Relaxed surfaces of Ti2NbSi2 (P4/mbm)

Miller indices refer to the conventional cell with roughly a = 6.7 Å, c = 3.4 Å. A slab's termination, or an adsorbate's site, needn't be the most stable one. Unless it was free, the lattice is the bulk crystal's, which may come from another functional.

A (211) slab (20 Nb, 40 Si and 40 Ti atoms), relaxed in PBEsol:
100
Lattice="9.4924 0 0 -4.6944 14.1693 0 0 0 25.9595" pbc="T T F"
Nb 1.581 0.537 7.77
Si 4.096 3.291 8.147
Si -1.79 6.899 8.108
Si -2.993 10.388 8.132
Si 0.598 13.98 8.102
Ti 0.683 6.41 8.347
Ti 3.099 13.519 8.305
Si 8.856 1.748 8.539
Nb -1.174 4.359 8.555
Ti 5.625 5.456 8.55
Si 1.72 8.846 8.611
Nb 1.243 11.439 8.56
Si -4.118 12.436 8.601
Ti -1.5 12.528 8.571
Si 2.993 5.296 8.698
Ti 3.835 10.328 8.675
Ti 1.445 3.21 8.76
Ti 6.255 2.126 8.977
Ti -0.875 9.191 9.008
Nb 3.533 1.18 9.549
Nb 5.994 8.283 9.563
Ti 0.868 0.223 10.335
Ti 3.251 7.316 10.277
Si 7.758 0.631 10.47
Si 6.601 4.132 10.481
Si 0.666 7.72 10.495
Si -0.495 11.211 10.489
Nb 1.247 5.139 10.746
Ti -1.481 6.358 10.679
Nb 3.636 12.218 10.715
Ti 0.924 13.429 10.678
Ti 3.994 3.939 10.787
Ti -3.117 11.037 10.773
Si 5.395 6.142 11.002
Si 4.261 9.646 11.007
Si 1.881 2.571 11.087
Ti -0.742 2.939 11.11
Ti 1.64 10.032 11.12
Si -1.671 13.214 11.055
Nb 5.973 1.985 11.856
Nb -1.117 9.069 11.868
Ti 3.261 1.016 12.63
Ti 5.666 8.101 12.581
Si 0.66 1.384 12.723
Si -0.509 4.934 12.691
Si 3.06 8.464 12.685
Si 1.889 12.019 12.691
Ti 8.01 0.038 12.929
Ti 0.922 7.117 12.942
Ti 6.378 4.736 13.018
Nb 3.65 5.927 12.98
Ti -0.709 11.815 13.031
Nb -3.443 13.011 12.98
Si -2.852 10.47 13.237
Si 4.241 3.39 13.274
Si -1.683 6.92 13.269
Ti 4.039 10.838 13.33
Si 0.717 14.003 13.269
Ti 1.635 3.752 13.379
Nb 8.418 2.784 14.091
Nb 1.328 9.869 14.104
Ti 5.661 1.822 14.84
Ti -1.449 8.914 14.849
Si 5.42 9.282 14.872
Si 4.277 12.809 14.904
Si 3.04 2.208 14.952
Si 1.906 5.712 14.957
Ti 0.926 0.816 15.186
Nb 6.054 6.714 15.214
Ti 3.307 7.915 15.173
Nb -1.03 13.805 15.245
Ti -0.71 5.496 15.28
Ti 1.682 12.594 15.282
Si 7.796 0.642 15.471
Si 6.635 4.134 15.464
Si 0.699 7.722 15.478
Si -0.458 11.222 15.489
Ti -3.06 11.631 15.625
Ti 4.05 4.538 15.683
Nb 1.307 3.571 16.396
Nb 3.767 10.673 16.41
Ti 8.176 2.662 16.951
Ti 1.046 9.728 16.983
Ti 5.855 8.643 17.2
Ti 3.466 1.525 17.284
Si 5.581 3.007 17.348
Si 4.308 6.558 17.261
Nb 6.057 0.414 17.399
Ti 1.675 6.398 17.409
Nb -1.018 7.495 17.405
Si -1.555 10.105 17.421
Ti 4.106 13.495 17.388
Si -2.768 13.586 17.359
Ti 6.618 5.443 17.613
Ti -0.493 12.504 17.654
Si 0.801 1.466 17.828
Si 3.205 8.563 17.812
Si -0.402 4.955 17.851
Si 2.009 12.042 17.858
Nb 5.719 11.317 18.189

A (310) slab (10 Nb, 20 Si and 20 Ti atoms), relaxed in PBEsol:
50
Lattice="3.3743 0 0 0 21.1095 0 0 0 24.2693" pbc="T T F"
Si 1.687 18.779 7.454
Ti 0 12.687 7.641
Si 1.687 6.822 7.716
Si 1.687 1.538 7.824
Ti 0 8.772 7.771
Nb 1.687 4.165 8.033
Nb 1.687 14.832 7.98
Si 1.687 10.66 8.27
Ti 0 20.56 8.299
Ti 0 17.162 8.464
Ti 0 5.955 9.514
Si 1.687 12.744 9.516
Ti 0 2.514 9.698
Nb 1.687 8.473 9.918
Si 1.687 0.507 10.004
Si 1.687 16.333 10.127
Nb 1.687 18.96 10.113
Ti 0 10.947 10.338
Ti 0 14.371 10.444
Si 1.687 4.194 10.554
Si 1.687 6.361 11.527
Ti 0 20.762 11.737
Ti 0 17.259 11.923
Si 1.687 10.051 12.017
Nb 1.687 2.111 12.135
Nb 1.687 12.666 12.135
Ti 0 8.073 12.346
Si 1.687 15.28 12.252
Ti 0 4.569 12.532
Si 1.687 18.971 12.742
Si 1.687 0.028 13.715
Ti 0 10.96 13.825
Ti 0 14.384 13.931
Si 1.687 8.998 14.143
Nb 1.687 6.372 14.157
Si 1.687 3.715 14.265
Nb 1.687 16.858 14.351
Ti 0 1.708 14.571
Si 1.687 12.587 14.753
Ti 0 19.376 14.755
Ti 0 8.169 15.805
Ti 0 4.771 15.971
Si 1.687 14.672 15.999
Nb 1.687 0.057 16.237
Nb 1.687 10.499 16.29
Si 1.687 2.684 16.446
Ti 0 16.56 16.498
Ti 0 12.644 16.629
Si 1.687 18.509 16.554
Si 1.687 6.552 16.816

A (201) slab (10 Nb, 20 Si and 20 Ti atoms), relaxed in PBEsol:
50
Lattice="6.6754 0 0 0 9.4924 0 0 0 25.4695" pbc="T T F"
Si 5.817 1.762 7.296
Si 4.196 6.508 7.296
Ti 4.517 3.846 7.785
Ti 5.496 8.593 7.785
Nb 3.381 1.248 8.058
Nb 6.632 5.994 8.058
Si 0.868 0.594 8.408
Ti 1.141 3.172 8.429
Si 2.47 5.34 8.408
Ti 2.197 7.918 8.429
Si 5.857 4.256 9.797
Si 4.156 9.003 9.797
Ti 5.552 1.622 9.993
Ti 4.461 6.368 9.993
Nb 3.333 3.628 10.326
Nb 0.004 8.374 10.326
Ti 2.153 0.917 10.7
Ti 1.184 5.663 10.7
Si 0.841 3.056 10.978
Si 2.497 7.803 10.978
Si 4.178 1.895 12.132
Si 5.835 6.642 12.132
Ti 5.531 4.035 12.378
Ti 4.482 8.781 12.378
Nb 0 1.303 12.735
Nb 3.338 6.049 12.735
Ti 2.193 3.318 13.092
Ti 1.144 8.064 13.092
Si 2.497 0.711 13.337
Si 0.84 5.457 13.337
Si 4.179 4.296 14.492
Si 5.834 9.042 14.492
Ti 4.522 1.689 14.77
Ti 5.491 6.435 14.77
Nb 6.671 3.725 15.143
Nb 3.342 8.471 15.143
Ti 1.123 0.985 15.476
Ti 2.214 5.731 15.476
Si 2.519 3.096 15.673
Si 0.819 7.842 15.673
Ti 4.478 4.181 17.04
Ti 5.535 8.927 17.04
Si 5.808 2.012 17.061
Si 4.206 6.759 17.061
Nb 3.294 1.359 17.412
Nb 0.044 6.105 17.412
Ti 1.179 3.506 17.685
Ti 2.159 8.252 17.685
Si 0.859 0.845 18.173
Si 2.479 5.591 18.173

A (111) slab (16 Nb, 32 Si and 32 Ti atoms), relaxed in PBEsol:
80
Lattice="9.4404 0 0 0 11.6046 0 0 0 25.7602" pbc="T T F"
Si 5.917 6.832 7.406
Si 8.243 6.832 7.406
Si 7.08 0.069 7.939
Ti 7.08 9.071 7.932
Ti 2.36 3.413 7.965
Si 2.36 5.925 8.024
Nb 0.058 4.93 8.763
Nb 4.662 4.93 8.763
Ti 0.69 7.742 8.813
Ti 4.031 7.742 8.813
Nb 4.77 10.735 8.803
Nb 9.39 10.735 8.803
Ti 5.451 1.84 8.888
Ti 8.71 1.84 8.888
Si 7.08 3.888 9.206
Si 2.36 9.748 9.17
Ti 2.36 0.652 9.76
Ti 7.08 6.431 9.756
Si 1.161 2.975 10.125
Si 3.56 2.975 10.125
Si 5.888 8.794 10.156
Si 8.273 8.794 10.156
Ti 7.08 11.13 10.533
Ti 2.36 5.303 10.565
Si 7.08 2.054 10.844
Si 2.36 7.855 10.8
Nb 0.003 1.058 11.5
Nb 4.718 1.058 11.5
Ti 5.457 3.985 11.488
Ti 8.704 3.985 11.488
Nb 0.001 6.861 11.503
Nb 4.72 6.861 11.503
Ti 0.746 9.794 11.475
Ti 3.974 9.794 11.475
Si 2.36 0.132 12.212
Si 7.08 5.923 12.214
Ti 2.36 2.659 12.455
Ti 7.08 8.449 12.476
Si 1.166 4.949 12.884
Si 3.554 4.949 12.884
Si 5.886 10.75 12.876
Si 8.275 10.75 12.876
Ti 7.08 1.435 13.305
Ti 2.36 7.25 13.284
Si 7.08 3.962 13.548
Si 2.36 9.776 13.546
Ti 0.736 0.109 14.272
Ti 3.984 0.109 14.272
Nb 4.723 3.037 14.26
Nb 9.438 3.037 14.26
Ti 5.466 5.905 14.285
Ti 8.694 5.905 14.285
Nb -0.001 8.838 14.257
Nb 4.721 8.838 14.257
Si 2.36 2.04 14.916
Si 7.08 7.844 14.96
Ti 2.36 4.569 15.227
Ti 7.08 10.396 15.195
Si 5.881 1.119 15.635
Si 8.28 1.119 15.635
Si 1.167 6.905 15.604
Si 3.553 6.905 15.604
Ti 7.08 3.442 16
Ti 2.36 9.268 16.005
Si 2.36 0.206 16.554
Si 7.08 5.951 16.59
Ti 0.731 2.255 16.873
Ti 3.989 2.255 16.873
Ti 5.41 7.957 16.947
Ti 8.751 7.957 16.947
Nb 0.05 4.964 16.957
Nb 4.67 4.964 16.957
Nb 4.778 10.769 16.997
Nb 9.383 10.769 16.997
Si 7.08 9.774 17.737
Ti 7.08 0.682 17.796
Si 2.36 4.025 17.821
Ti 2.36 6.628 17.828
Si 1.197 8.867 18.354
Si 3.523 8.867 18.354

A (211) slab (10 Nb, 20 Si and 20 Ti atoms), relaxed in PBEsol with the first 17 atoms held:
50
Lattice="7.4798 0 0 -3.0445 8.9909 0 0 0 25.2285" pbc="T T F"
Nb 3.674 5.043 11.131
Ti 5.466 2.763 11.862
Si 5.948 0.177 11.977
Si -0.075 6.932 11.967
Nb 0.695 1.557 12.249
Ti 4.861 7.569 12.206
Ti 0.965 4.535 12.292
Si 2.922 2.936 12.52
Si -1.579 5.172 12.531
Ti 3.404 0.35 12.636
Nb 2.152 7.061 13.367
Ti 3.944 4.781 14.098
Si 4.426 2.194 14.213
Si -1.597 8.949 14.202
Ti 6.383 0.596 14.442
Nb -0.827 3.574 14.485
Ti -0.557 6.552 14.527
Si 3.024 2.832 7.412
Si -1.527 5.096 7.378
Ti -1.87 7.598 7.61
Ti 0.505 3.588 7.827
Nb 0.673 6.506 7.839
Si 2.971 7.796 7.885
Ti 3.959 0.36 7.961
Si 1.488 1.144 7.976
Ti 3.481 5.224 8.276
Nb 5.19 3.024 8.836
Ti 6.979 0.738 9.56
Si 1.444 4.929 9.752
Si 4.386 7.153 9.757
Ti -1.115 5.559 9.952
Nb -0.827 8.526 10.011
Ti 2.485 2.526 10.056
Si 4.454 0.949 10.3
Si -0.068 3.15 10.282
Ti 1.881 7.336 10.389
Si 1.427 4.954 14.752
Si 4.371 7.175 14.751
Ti 1.875 2.37 14.9
Nb 3.634 0.15 15.694
Ti 2.358 6.856 16.254
Ti 4.915 2.81 16.518
Si -0.078 2.005 16.625
Si 2.837 4.282 16.697
Nb 5.143 5.613 16.678
Ti -2.192 8.544 16.675
Ti 0.214 4.514 16.91
Si 5.81 0.281 17.09
Si -0.136 7.029 17.114
Nb 2.398 1.791 17.46

A (210) slab (16 Nb, 32 Si and 32 Ti atoms), relaxed in PBEsol:
80
Lattice="3.3743 0 0 0 29.8533 0 0 0 26.8357" pbc="T T F"
Ti 0 0.914 7.572
Nb 1.687 3.104 7.615
Ti 0 5.368 7.801
Ti 0 26.963 8.191
Ti 0 11.884 8.276
Si 1.687 25.035 8.354
Si 1.687 13.735 8.491
Si 1.687 28.879 8.474
Si 1.687 9.972 8.562
Nb 1.687 7.367 9.012
Nb 1.687 22.437 8.972
Si 1.687 19.794 9.114
Si 1.687 16 9.202
Si 1.687 1.234 9.42
Si 1.687 4.841 9.502
Ti 0 17.804 9.867
Ti 0 2.962 10.094
Ti 0 24.391 10.24
Ti 0 9.414 10.45
Ti 0 14.381 10.442
Nb 1.687 26.939 10.366
Nb 1.687 11.879 10.501
Ti 0 29.439 10.505
Ti 0 20.997 10.834
Ti 0 6 11.104
Si 1.687 19.044 11.407
Si 1.687 22.767 11.462
Si 1.687 7.795 11.617
Si 1.687 4.103 11.741
Nb 1.687 16.414 11.855
Nb 1.687 1.502 12.028
Si 1.687 25.043 12.182
Si 1.687 13.805 12.275
Si 1.687 28.758 12.297
Si 1.687 10.046 12.381
Ti 0 26.827 12.834
Ti 0 11.87 12.923
Ti 0 18.461 13.255
Nb 1.687 20.886 13.296
Ti 0 23.393 13.338
Ti 0 3.475 13.498
Nb 1.687 5.982 13.54
Ti 0 8.407 13.58
Ti 0 14.998 13.913
Ti 0 0.041 14.001
Si 1.687 16.822 14.455
Si 1.687 27.964 14.539
Si 1.687 13.063 14.561
Si 1.687 1.825 14.654
Nb 1.687 25.366 14.808
Nb 1.687 10.454 14.981
Si 1.687 22.765 15.095
Si 1.687 19.073 15.219
Si 1.687 4.101 15.373
Si 1.687 7.824 15.429
Ti 0 20.868 15.732
Ti 0 5.871 16.002
Nb 1.687 14.988 16.334
Ti 0 27.283 16.331
Ti 0 12.487 16.394
Ti 0 17.454 16.386
Nb 1.687 29.782 16.47
Ti 0 2.477 16.596
Ti 0 23.906 16.742
Ti 0 9.064 16.969
Si 1.687 22.027 17.334
Si 1.687 25.634 17.415
Si 1.687 10.868 17.634
Si 1.687 7.074 17.722
Nb 1.687 19.501 17.824
Nb 1.687 4.431 17.864
Si 1.687 13.133 18.345
Si 1.687 16.896 18.274
Si 1.687 27.842 18.362
Si 1.687 1.833 18.481
Ti 0 14.984 18.559
Ti 0 29.759 18.644
Ti 0 21.5 19.035
Nb 1.687 23.764 19.221
Ti 0 25.954 19.264

A (221) slab (12 Nb, 24 Si and 24 Ti atoms), relaxed in PBEsol:
60
Lattice="9.4404 0 0 4.7202 8.2356 0 0 0 26.384" pbc="T T F"
Si 7.035 1.913 7.284
Ti 5.435 3.844 7.744
Ti 11.77 7.801 8.138
Si 3.519 5.488 8.233
Si 10.592 5.451 8.289
Nb 4.741 1.407 8.405
Nb 9.316 1.683 8.531
Ti 2.518 3.187 8.886
Si 2.277 0.647 9.046
Si 7.122 4.941 9.26
Ti 5.377 6.845 9.38
Ti 8.773 6.917 9.379
Ti 7.073 2.415 9.924
Nb 9.465 4.139 10.203
Si 5.887 0.109 10.334
Si 8.285 0.103 10.298
Nb 4.721 4.188 10.299
Ti 11.808 6.021 10.641
Ti 10.187 1.465 11.249
Si 7.069 7.64 11.211
Ti 3.959 1.462 11.255
Si 2.345 3.557 11.302
Ti 7.069 5.173 11.842
Si 5.896 2.848 12.235
Si 8.279 2.87 12.233
Nb 4.72 6.969 12.215
Nb 9.431 6.953 12.205
Ti 7.085 0.548 12.626
Si 2.36 2.168 13.219
Ti 4.001 4.239 13.17
Ti 10.159 4.235 13.214
Si 11.801 6.307 13.165
Ti 7.075 7.927 13.758
Si 8.265 5.627 14.149
Nb 4.73 1.522 14.179
Nb 9.441 1.505 14.169
Si 5.881 5.605 14.151
Ti 7.092 3.302 14.542
Si 11.816 4.918 15.082
Ti 10.202 7.013 15.129
Ti 13.415 7.009 15.135
Si 7.092 0.835 15.173
Ti 2.352 2.454 15.743
Si 3.553 0.13 16.05
Si 1.156 0.136 16.086
Nb 9.44 4.287 16.085
Nb 4.696 4.335 16.181
Ti 7.087 6.059 16.46
Ti 5.387 1.557 17.005
Ti 8.784 1.629 17.004
Si 7.039 3.534 17.124
Si 11.884 7.828 17.338
Ti 11.643 5.288 17.498
Nb 4.845 6.792 17.853
Nb 9.42 7.068 17.979
Si 3.568 3.023 18.095
Ti 2.391 0.673 18.246
Si 10.642 2.987 18.151
Ti 8.726 4.631 18.64
Si 7.126 6.562 19.1

A (100) slab (8 Nb, 16 Si and 16 Ti atoms), relaxed in PBEsol:
40
Lattice="3.3743 0 0 0 13.3508 0 0 0 28.1308" pbc="T T F"
Nb 1.687 9.95 7.596
Si 1.687 12.472 8.091
Si 1.687 5.988 8.186
Ti 0 7.85 8.615
Ti 0 0.92 8.744
Ti 0 11.107 9.541
Ti 0 4.594 9.55
Si 1.687 2.508 9.796
Si 1.687 9.142 9.956
Nb 1.687 13.342 10.722
Nb 1.687 6.677 10.77
Si 1.687 4.171 11.512
Si 1.687 10.861 11.591
Ti 0 2.199 11.866
Ti 0 8.872 11.917
Ti 0 5.51 12.888
Ti 0 12.206 12.907
Si 1.687 0.842 13.216
Si 1.687 7.525 13.24
Nb 1.687 3.337 14.027
Nb 1.687 10.014 14.104
Si 1.687 5.825 14.891
Si 1.687 12.509 14.915
Ti 0 1.145 15.224
Ti 0 7.841 15.243
Ti 0 4.478 16.213
Ti 0 11.152 16.265
Si 1.687 2.49 16.54
Si 1.687 9.179 16.619
Nb 1.687 0.008 17.409
Nb 1.687 6.673 17.361
Si 1.687 4.208 18.175
Si 1.687 10.843 18.335
Ti 0 2.244 18.59
Ti 0 8.757 18.581
Ti 0 12.431 19.386
Ti 0 5.501 19.516
Si 1.687 7.363 19.945
Si 1.687 0.879 20.04
Nb 1.687 3.401 20.534
